Relaxed structures from a DFT study of a Si dangling bond (backed by three C) near the interface of Al2O3 on 4H-SiC(0001)

They can include metastable forms and reference structures, such as a clean host or a free molecule. Learned potentials proposed many of the starting structures, and made any amorphous part.

A periodic cell (Al100C150H7O162Si150, charge +1), relaxed in HSE06:
569
Lattice="10.6706 11.0892 0 -11.5242 11.0892 0 0.2194 0.2714 24.2736" pbc="T T T"
C -3.359 11.878 0.128
C 7.739 11.877 0.126
C -0.783 3.073 0.228
C -3.794 3.738 0.218
C -4.623 6.648 0.23
C 0.426 8.2 0.209
C -5.523 9.619 0.188
C 5.575 9.618 0.187
C -1.21 14.164 0.228
C -4.222 14.827 0.22
C -7.253 15.519 0.185
C 3.844 15.519 0.184
C -5.05 17.737 0.231
C -0.001 19.29 0.213
C 0.045 0.083 0.294
C -7.678 7.509 0.282
C 3.419 7.508 0.283
C -2.43 8.904 0.255
C -8.52 10.471 0.277
C 2.578 10.471 0.276
C -0.381 11.171 0.292
C -6.361 12.599 0.326
C 4.736 12.599 0.323
C -2.857 19.993 0.258
C 2.204 2.328 0.376
C 1.279 5.226 0.366
C -1.648 5.97 0.432
C 1.778 13.418 0.375
C 0.853 16.317 0.371
C -2.075 17.06 0.434
Si -2.502 2.512 0.795
Si -6.369 6.183 0.772
Si 4.728 6.183 0.773
Si -4.214 8.393 0.796
Si 6.883 8.393 0.796
Si -5.05 11.346 0.809
Si 6.047 11.346 0.808
Si -2.928 13.602 0.796
Si 5.17 14.351 0.849
Si 0.449 1.832 0.887
Si -3.377 5.441 0.907
Si 1.692 7.007 0.867
Si -7.187 9.202 0.908
Si 3.91 9.202 0.907
Si -10.234 9.891 0.887
Si 0.864 9.891 0.886
Si -2.107 10.673 0.858
Si 8.989 10.673 0.859
Si 0.022 12.921 0.886
Si -5.927 14.351 0.85
Si -3.804 16.53 0.909
Si 1.266 18.096 0.87
Si 2.625 4.047 1.004
Si -1.194 7.692 0.99
Si -8.045 12.153 0.99
Si 3.052 12.153 0.989
Si 2.198 15.136 1.005
Si -1.621 18.781 0.992
Si -0.401 4.732 1.056
Si -0.828 15.822 1.058
C -2.506 2.515 2.73
C -6.371 6.22 2.71
C 4.727 6.219 2.711
C -4.2 8.433 2.716
C 6.898 8.433 2.718
C -5.064 11.38 2.73
C 6.033 11.38 2.729
C -2.933 13.605 2.729
C 0.482 1.798 2.785
C -3.374 5.465 2.793
C 1.741 6.961 2.776
C -1.225 7.701 2.845
C -7.217 9.2 2.783
C 3.882 9.2 2.782
C -10.192 9.92 2.782
C 0.906 9.919 2.778
C -2.083 10.662 2.757
C 9.014 10.662 2.761
C -8.061 12.142 2.836
C 3.037 12.142 2.832
C 0.056 12.887 2.781
C -5.93 14.353 2.756
C 5.167 14.353 2.755
C -3.801 16.554 2.794
C 1.314 18.051 2.778
C -1.652 18.79 2.848
C 2.608 4.019 2.853
C -0.387 4.735 2.889
C 2.182 15.109 2.851
C -0.815 15.825 2.889
Si -1.237 1.297 3.394
Si -2.11 4.23 3.43
Si -5.089 4.991 3.388
Si 3.039 5.755 3.415
Si -2.946 7.199 3.406
Si -5.92 7.942 3.358
Si 5.177 7.943 3.358
Si -8.919 8.685 3.411
Si 2.178 8.686 3.41
Si -0.806 9.436 3.417
Si -3.789 10.156 3.377
Si 7.307 10.156 3.377
Si -6.76 10.905 3.414
Si 4.335 10.905 3.414
Si -9.777 11.641 3.42
Si 1.32 11.641 3.418
Si -1.663 12.386 3.394
Si -4.639 13.112 3.366
Si 6.456 13.112 3.364
Si -7.619 13.874 3.435
Si 3.477 13.873 3.435
Si -2.536 15.317 3.434
Si -5.515 16.08 3.39
Si 2.611 16.843 3.416
Si -3.373 18.287 3.408
Si -1.233 20.524 3.418
Si 0.902 3.506 3.462
Si 0.053 6.475 3.459
Si 0.475 14.594 3.462
Si -0.374 17.562 3.462
C -1.233 1.299 5.302
C 0.906 3.506 5.344
C -2.097 4.243 5.319
C 3.038 5.741 5.31
C 0.052 6.471 5.336
C -2.946 7.208 5.298
C -5.927 7.946 5.27
C 5.171 7.946 5.27
C -8.915 8.684 5.307
C 2.183 8.684 5.304
C -0.804 9.437 5.304
C -3.793 10.159 5.278
C 7.304 10.159 5.28
C -6.776 10.903 5.303
C 4.321 10.904 5.301
C -9.772 11.642 5.316
C 1.326 11.641 5.307
C -1.66 12.388 5.295
C -4.648 13.116 5.276
C 6.448 13.116 5.275
C -7.628 13.865 5.321
C 3.468 13.864 5.318
C 0.479 14.595 5.337
C -2.524 15.331 5.32
C -5.51 16.083 5.289
C 5.586 16.083 5.287
C 2.611 16.829 5.309
C -0.375 17.558 5.338
C -3.372 18.296 5.301
C -1.232 20.525 5.308
Si 0.474 1.781 5.932
Si 2.619 4.013 5.932
Si -0.386 4.746 5.936
Si -3.378 5.487 5.919
Si 4.747 6.229 5.922
Si 1.759 6.965 5.943
Si -1.238 7.711 5.924
Si -4.225 8.44 5.914
Si 6.872 8.438 5.915
Si -7.203 9.175 5.919
Si 3.893 9.177 5.92
Si 0.904 9.916 5.929
Si -2.091 10.663 5.916
Si 9.004 10.659 5.912
Si -5.067 11.392 5.912
Si 6.025 11.392 5.91
Si -8.056 12.135 5.92
Si 3.036 12.135 5.924
Si 0.047 12.869 5.936
Si -2.949 13.609 5.926
Si 8.142 13.611 5.918
Si -5.914 14.358 5.918
Si 5.177 14.359 5.916
Si 2.187 15.099 5.937
Si -0.81 15.828 5.944
Si -3.801 16.572 5.923
Si 4.317 17.318 5.922
Si 1.331 18.049 5.945
Si -1.664 18.794 5.926
Si 0.477 21.001 5.927
C 0.477 1.782 7.85
C 2.618 4.012 7.825
C -0.383 4.749 7.824
C -3.367 5.493 7.802
C 4.747 6.23 7.813
C 1.758 6.955 7.827
C -1.236 7.714 7.801
C -4.229 8.442 7.802
C 6.868 8.441 7.805
C -7.21 9.179 7.816
C 3.888 9.18 7.816
C 0.908 9.908 7.813
C -2.093 10.664 7.802
C 9 10.662 7.806
C -5.079 11.389 7.798
C 6.016 11.39 7.797
C -8.057 12.135 7.81
C 3.035 12.137 7.807
C 0.052 12.868 7.82
C -2.954 13.611 7.815
C 8.135 13.613 7.813
C -5.913 14.363 7.808
C 5.18 14.363 7.804
C 2.187 15.096 7.823
C -0.809 15.828 7.827
C -3.792 16.58 7.805
C 4.318 17.318 7.811
C 1.33 18.042 7.829
C -1.662 18.799 7.805
C 0.482 20.994 7.819
Si -0.842 3.033 8.4
Si -1.668 6.002 8.439
Si -4.643 6.718 8.449
Si 0.471 8.185 8.448
Si -2.524 8.94 8.435
Si 8.571 8.928 8.437
Si 2.608 10.418 8.45
Si -0.376 11.136 8.433
Si -3.384 11.883 8.438
Si 7.703 11.883 8.436
Si -6.34 12.634 8.424
Si 4.745 12.635 8.421
Si -9.304 13.379 8.415
Si 1.763 13.369 8.446
Si -1.243 14.094 8.435
Si -7.189 15.594 8.44
Si 3.896 15.591 8.438
Si -2.088 17.077 8.443
Si -0.811 22.199 8.407
Si 1.329 5.237 8.458
Si 3.464 7.458 8.453
Si -5.501 9.667 8.455
Si 5.593 9.668 8.456
Si -8.483 10.412 8.452
Si -4.21 14.872 8.456
Si 6.873 14.879 8.451
Si 0.9 16.315 8.461
Si -5.066 17.804 8.452
Si 3.036 18.542 8.453
Si 0.044 19.262 8.451
C -0.846 3.008 10.316
C -1.648 6.012 10.308
C -4.637 6.712 10.331
C 3.454 7.452 10.349
C 0.479 8.169 10.341
C -2.529 8.945 10.311
C 8.571 8.945 10.314
C -0.372 11.121 10.315
C -3.41 11.878 10.334
C 7.685 11.879 10.331
C -6.353 12.648 10.295
C 4.746 12.648 10.292
C -1.256 14.08 10.313
C -7.198 15.582 10.334
C 3.898 15.584 10.332
C -2.071 17.098 10.313
C -5.062 17.801 10.335
C 3.026 18.538 10.349
C 0.053 19.26 10.344
C -0.8 22.207 10.341
C 1.325 5.215 10.365
C -5.514 9.661 10.359
C 5.584 9.664 10.362
C -8.488 10.429 10.356
C 2.607 10.431 10.354
C -9.325 13.378 10.378
C 1.769 13.376 10.356
C -4.203 14.895 10.371
C 6.89 14.897 10.364
C 0.897 16.3 10.367
Si 0.464 1.782 10.509
Si -0.412 4.762 10.94
Si 4.762 6.231 10.942
Si -2.101 10.663 10.904
Si 8.97 10.658 10.912
Si 0.045 12.856 10.897
Si -2.97 13.598 10.898
Si 8.097 13.596 10.899
Si -5.898 14.362 10.922
Si 5.188 14.363 10.92
Si 2.197 15.098 10.948
Si -0.842 15.818 10.94
Si 4.335 17.315 10.94
Si 2.629 4.032 10.956
Si -3.321 5.556 11.031
Si 1.752 6.937 10.966
Si -1.245 7.736 10.956
Si -4.225 8.428 10.992
Si 6.868 8.428 10.995
Si -7.214 9.165 10.956
Si 3.875 9.176 10.955
Si 0.905 9.887 10.95
Si -5.12 11.386 10.977
Si 5.965 11.392 10.976
Si -8.022 12.144 10.969
Si 3.058 12.161 10.956
Si -3.742 16.642 11.033
Si 1.326 18.012 10.969
Si -1.67 18.814 10.959
Si 0.498 20.959 10.963
H 4.731 6.199 12.432
H 0.069 12.809 12.371
H 4.309 17.29 12.43
O -0.544 4.67 12.513
O -2.022 10.739 12.536
O 9.074 10.738 12.535
O -0.963 15.753 12.521
O 2.788 4.02 12.628
O 1.836 6.879 12.626
O -1.354 7.903 12.608
O -4.19 8.295 12.589
O 6.912 8.303 12.592
O -7.338 9.26 12.605
O 3.764 9.27 12.603
O 0.888 9.679 12.592
O -5.351 11.434 12.604
O 5.757 11.457 12.609
O -7.89 12.248 12.636
O 3.209 12.251 12.631
O -3.085 13.532 12.559
O 7.993 13.551 12.552
O -5.906 14.285 12.591
O 5.184 14.284 12.59
O 2.359 15.11 12.628
O 1.412 17.969 12.629
O -1.775 18.989 12.61
O 0.469 20.765 12.598
O -3.119 5.727 12.652
O -3.542 16.823 12.656
Al -2.989 7.43 13.546
Al -6.842 10.823 13.48
Al 4.246 10.837 13.476
Al -1.726 4.035 13.647
Al -7.483 14.003 13.56
Al 3.597 13.993 13.555
Al -3.42 18.517 13.552
Al 2.002 8.49 13.676
Al -0.937 9.436 13.688
Al -1.955 12.128 13.749
Al 6.471 13.432 13.742
Al -2.149 15.175 13.674
Al 1.597 19.563 13.683
Al -1.34 20.489 13.7
Al 9.143 12.078 13.773
Al -4.606 13.454 13.754
Al 2.567 5.422 13.938
Al 2.133 16.497 13.942
O -0.682 2.546 13.991
O -1.187 13.696 14.136
O -0.618 11.114 14.407
O 10.496 11.083 14.399
O -3.337 3.739 14.583
O -2.408 8.911 14.61
O -8.371 10.126 14.598
O 2.716 10.135 14.593
O -3.562 12.117 14.599
O 7.543 12.104 14.604
O -6.373 13.045 14.634
O 4.716 13.031 14.63
O -3.773 14.865 14.582
O -2.82 19.99 14.614
O 3.947 4.395 14.726
O 2.877 7.08 14.723
O 3.512 15.472 14.732
O 2.455 18.161 14.727
O 0.471 8.769 14.772
O 0.063 19.846 14.781
O 1.282 4.528 14.941
Al -9.996 11.027 14.889
Al 1.089 11.042 14.88
O -9.49 12.74 14.87
O 1.602 12.754 14.883
Al 0.719 2.779 15.029
O 0.844 15.629 14.961
O -1.3 5.12 15.058
O -5.948 10.476 15.142
O 5.148 10.466 15.133
Al 0.284 13.879 15.066
O -1.745 16.299 15.059
O -3.417 6.798 15.232
O -3.887 17.906 15.237
Al -3.111 5.112 15.714
Al -3.558 16.225 15.726
Al -4.405 11.183 15.781
Al 6.682 11.175 15.782
Al 0.161 5.457 15.977
Al -0.277 16.569 15.987
Al -7.272 9.616 16.073
Al 3.818 9.611 16.062
Al -2.938 8.378 16.218
Al -6.773 12.462 16.243
Al 4.315 12.461 16.244
Al -3.369 19.466 16.221
Al -7.073 15.477 16.417
Al 4.022 15.473 16.42
Al 2.839 7.158 16.482
Al 2.419 18.248 16.487
O -0.167 2.378 16.586
O 0.97 6.877 16.608
Al 0.375 8.61 16.6
O -10.515 10.678 16.627
O 0.583 10.673 16.623
O -0.562 13.475 16.642
O 0.556 17.972 16.627
Al -0.045 19.699 16.615
O -6.566 8.008 16.823
O 4.525 8.005 16.824
O -8.786 8.882 16.85
O 2.303 8.875 16.839
O -5.288 15.46 16.757
O 5.811 15.451 16.753
O -3.728 10.012 16.896
O 7.367 10.007 16.893
O -5.116 12.472 16.892
O 5.977 12.467 16.889
O -7.627 11.123 17.023
O 3.471 11.115 17.02
O -7.468 13.858 17.131
O 3.627 13.855 17.137
O -1.388 8.456 17.151
O -1.814 19.541 17.151
O -2.191 5.071 17.316
O 3.256 5.529 17.259
O -2.632 16.155 17.322
O 2.833 16.619 17.266
Al 0.23 0.961 17.572
O 0.37 4.676 17.627
Al -0.189 12.032 17.575
O -0.074 15.788 17.641
Al -1.055 3.564 17.734
O -3.805 7.445 17.703
Al -4.669 14.035 17.7
Al 6.423 14.029 17.701
O -4.233 18.534 17.712
Al -1.481 14.655 17.758
Al -9.178 10.445 17.859
Al 1.921 10.434 17.855
O -2.989 13.715 18.095
O 8.108 13.72 18.093
Al -5.465 7.782 18.203
Al 5.628 7.779 18.202
Al 1.892 5.157 18.416
Al -2.455 6.479 18.358
O -9.675 12.192 18.375
O 1.424 12.177 18.384
Al 1.458 16.254 18.417
Al -2.884 17.566 18.364
O -1.438 11.219 18.547
O 9.654 11.214 18.533
O 0.583 9.059 18.625
Al -8.236 13.197 18.576
Al 2.852 13.195 18.581
O 0.155 20.149 18.625
Al -3.97 10.311 18.683
Al 7.129 10.306 18.681
O -5.551 9.481 18.888
O 5.55 9.478 18.889
Al -1.198 9.07 18.978
Al -1.626 20.159 18.976
O -0.436 2.581 19.194
O 2.389 3.549 19.209
O -0.885 13.697 19.237
O 1.951 14.638 19.206
O -8.4 9.993 19.349
O 2.708 9.976 19.34
O -1.28 7.24 19.421
Al -2.372 12.543 19.404
Al 8.724 12.538 19.393
O -5.36 14.549 19.363
O 5.736 14.549 19.363
O -1.707 18.329 19.424
O -5.735 6.461 19.515
O 5.358 6.458 19.516
O -4.149 11.899 19.55
O 6.951 11.896 19.541
O -6.919 12.272 19.483
O 4.175 12.272 19.484
O -2.906 9.302 19.615
O 8.194 9.301 19.617
O 1.697 6.422 19.68
Al -6.789 10.462 19.68
Al 4.312 10.462 19.676
O 1.272 17.519 19.686
O -2.965 5.513 19.763
Al 1.78 8.417 19.843
O -3.394 16.603 19.77
Al 1.355 19.508 19.842
Al -4.621 5.117 19.948
Al -5.05 16.206 19.95
Al 1.019 2.827 20.111
Al 0.586 13.925 20.123
Al -5.606 13.139 20.459
Al 5.483 13.144 20.463
O -7.719 8.127 20.616
O 3.368 8.115 20.626
Al -1.669 6.292 20.925
Al -2.097 17.381 20.929
O -0.892 9.695 20.968
O -1.317 20.79 20.97
Al -6.67 6.888 21.06
Al 4.426 6.883 21.063
O -10.006 12.452 21.052
O 1.09 12.455 21.055
O 0.672 4.167 21.19
O -1.909 12.242 21.206
O 9.19 12.252 21.198
O 0.252 15.267 21.2
Al 1.504 5.802 21.424
Al -2.584 9.187 21.414
Al 8.516 9.187 21.416
O -6.591 10.322 21.444
O 4.507 10.317 21.44
Al 1.077 16.899 21.431
O 1.367 9.097 21.525
Al -0.372 11.348 21.502
Al 10.725 11.353 21.503
O 0.942 20.175 21.527
O 3.421 5.465 21.61
O -7.105 13.64 21.614
O 3.99 13.643 21.613
O 2.996 16.56 21.611
O -0.072 6.841 21.732
O -2.817 7.398 21.716
O -0.503 17.932 21.737
O -3.244 18.489 21.72
O -4.65 5.145 21.784
O -4.32 13.428 21.794
O 6.775 13.427 21.792
O -5.079 16.234 21.786
O -5.372 7.872 21.86
O 5.725 7.87 21.86
O -1.852 4.693 22.018
Al -8.072 9.327 22.05
Al 3.025 9.325 22.05
O -3.835 10.356 21.974
O 7.263 10.358 21.972
O -2.279 15.785 22.021
Al -8.539 12.529 22.138
Al 2.555 12.53 22.14
Al -3.269 12.028 22.384
Al 7.829 12.03 22.38
Al -3.441 3.956 22.524
Al -0.012 8.527 22.528
Al -5.351 9.591 22.496
Al 5.747 9.59 22.494
Al -3.868 15.046 22.525
Al -0.439 19.615 22.531
Al -4.213 6.783 22.574
Al -7.583 15.15 22.626
Al 3.511 15.154 22.626
Al -4.64 17.872 22.576
Al -0.26 4.209 22.739
Al -0.687 15.306 22.743
O -7.565 8.059 23.146
O 3.532 8.058 23.148
O -1.743 9.143 23.133
O -8.342 10.96 23.052
O 2.76 10.961 23.051
O -2.169 20.235 23.135
O 2.61 2.811 23.196
O 1.222 5.255 23.227
O -11.146 11.445 23.155
O -0.043 11.436 23.153
O 2.183 13.903 23.195
O 0.798 16.352 23.232
H -6.169 12.866 23.506
H 4.93 12.866 23.503
H -1.375 6.287 23.618
H -1.804 17.378 23.619
